Relaxed crystal structures

Ba3B2S6 (R-3c), relaxed in r2SCAN+rVV10:
{"group": "R-3c", "cell": {"a": 11.366, "c": 15.424}, "sites": [["Ba", "18e", 0.3657, 0, 0.25], ["B", "12c", 0, 0, 0.1123], ["S", "36f", 0.1682, 0.0152, 0.1111]]}

Ba3B2Se6 (R-3c), relaxed in r2SCAN+rVV10:
{"group": "R-3c", "cell": {"a": 11.866, "c": 15.973}, "sites": [["Ba", "18e", 0.3702, 0, 0.25], ["B", "12c", 0, 0, 0.1127], ["Se", "36f", 0.1741, 0.0187, 0.1114]]}

Sr3B2Se6 (R-3c), relaxed in r2SCAN+rVV10:
{"group": "R-3c", "cell": {"a": 11.436, "c": 15.412}, "sites": [["Sr", "18e", 0.3768, 0, 0.25], ["B", "12c", 0, 0, 0.1147], ["Se", "36f", 0.1818, 0.0236, 0.1125]]}

Ba3Al2Te6 (C2/c), relaxed in r2SCAN+rVV10:
{"group": "C2/c", "cell": {"a": 10.109, "b": 15.878, "c": 10.106, "beta": 91.18}, "sites": [["Ba", "4e", 0, 0.0353, 0.25], ["Ba", "8f", 0.0896, 0.3598, 0.0144], ["Al", "8f", 0.1842, 0.1614, 0.5622], ["Te", "8f", 0.0683, 0.1393, 0.958], ["Te", "8f", 0.1775, 0.4575, 0.3287], ["Te", "8f", 0.2189, 0.3091, 0.6769]]}

Ra3B2Se6 (R-3c), relaxed in r2SCAN+rVV10:
{"group": "R-3c", "cell": {"a": 12.115, "c": 16.372}, "sites": [["Ra", "18e", 0.3666, 0, 0.25], ["B", "12c", 0, 0, 0.1116], ["Se", "36f", 0.1699, 0.0162, 0.1107]]}

Sr3B2Se6 (Pnnm), relaxed in r2SCAN+rVV10:
{"group": "Pnnm", "cell": {"a": 6.417, "b": 8.127, "c": 12.265}, "sites": [["Sr", "2a", 0, 0, 0], ["Sr", "4f", 0.5, 0, 0.3168], ["B", "4g", 0.5464, 0.253, 0], ["Se", "4g", 0.2553, 0.3211, 0], ["Se", "8h", 0.6938, 0.2142, 0.1382]]}

Ba3B2Se6 (C2/c), relaxed in r2SCAN+rVV10:
{"group": "C2/c", "cell": {"a": 8.907, "b": 14.54, "c": 9.67, "beta": 99.1}, "sites": [["Ba", "4e", 0, 0.0518, 0.25], ["Ba", "8f", 0.0741, 0.346, 0.0253], ["B", "8f", 0.1642, 0.1561, 0.6355], ["Se", "8f", 0.0453, 0.1326, 0.9526], ["Se", "8f", 0.3051, 0.05, 0.6634], ["Se", "8f", 0.2338, 0.2782, 0.7039]]}

Ba3Ga2Se6 (C2/c), relaxed in r2SCAN+rVV10:
{"group": "C2/c", "cell": {"a": 9.421, "b": 14.899, "c": 9.407, "beta": 91.64}, "sites": [["Ba", "4e", 0, 0.0371, 0.25], ["Ba", "8f", 0.0917, 0.3593, 0.0125], ["Ga", "8f", 0.1829, 0.1606, 0.5666], ["Se", "8f", 0.0659, 0.1396, 0.9555], ["Se", "8f", 0.1779, 0.456, 0.3306], ["Se", "8f", 0.2244, 0.3073, 0.6731]]}

Ra3Ga2Se6 (C2/c), relaxed in r2SCAN+rVV10:
{"group": "C2/c", "cell": {"a": 9.587, "b": 15.259, "c": 9.55, "beta": 92.35}, "sites": [["Ra", "4e", 0, 0.0372, 0.25], ["Ra", "8f", 0.0927, 0.3589, 0.0136], ["Ga", "8f", 0.1828, 0.162, 0.5654], ["Se", "8f", 0.0622, 0.1413, 0.9532], ["Se", "8f", 0.1811, 0.4541, 0.3354], ["Se", "8f", 0.2299, 0.3046, 0.6716]]}

Sr3Ga2Se6 (C2/c), relaxed in r2SCAN+rVV10:
{"group": "C2/c", "cell": {"a": 9.203, "b": 14.37, "c": 9.167, "beta": 90.18}, "sites": [["Sr", "4e", 0, 0.0316, 0.25], ["Sr", "8f", 0.0916, 0.3624, 0.008], ["Ga", "8f", 0.1822, 0.1602, 0.5676], ["Se", "8f", 0.0707, 0.1382, 0.9674], ["Se", "8f", 0.1744, 0.4563, 0.3225], ["Se", "8f", 0.208, 0.3131, 0.6736]]}
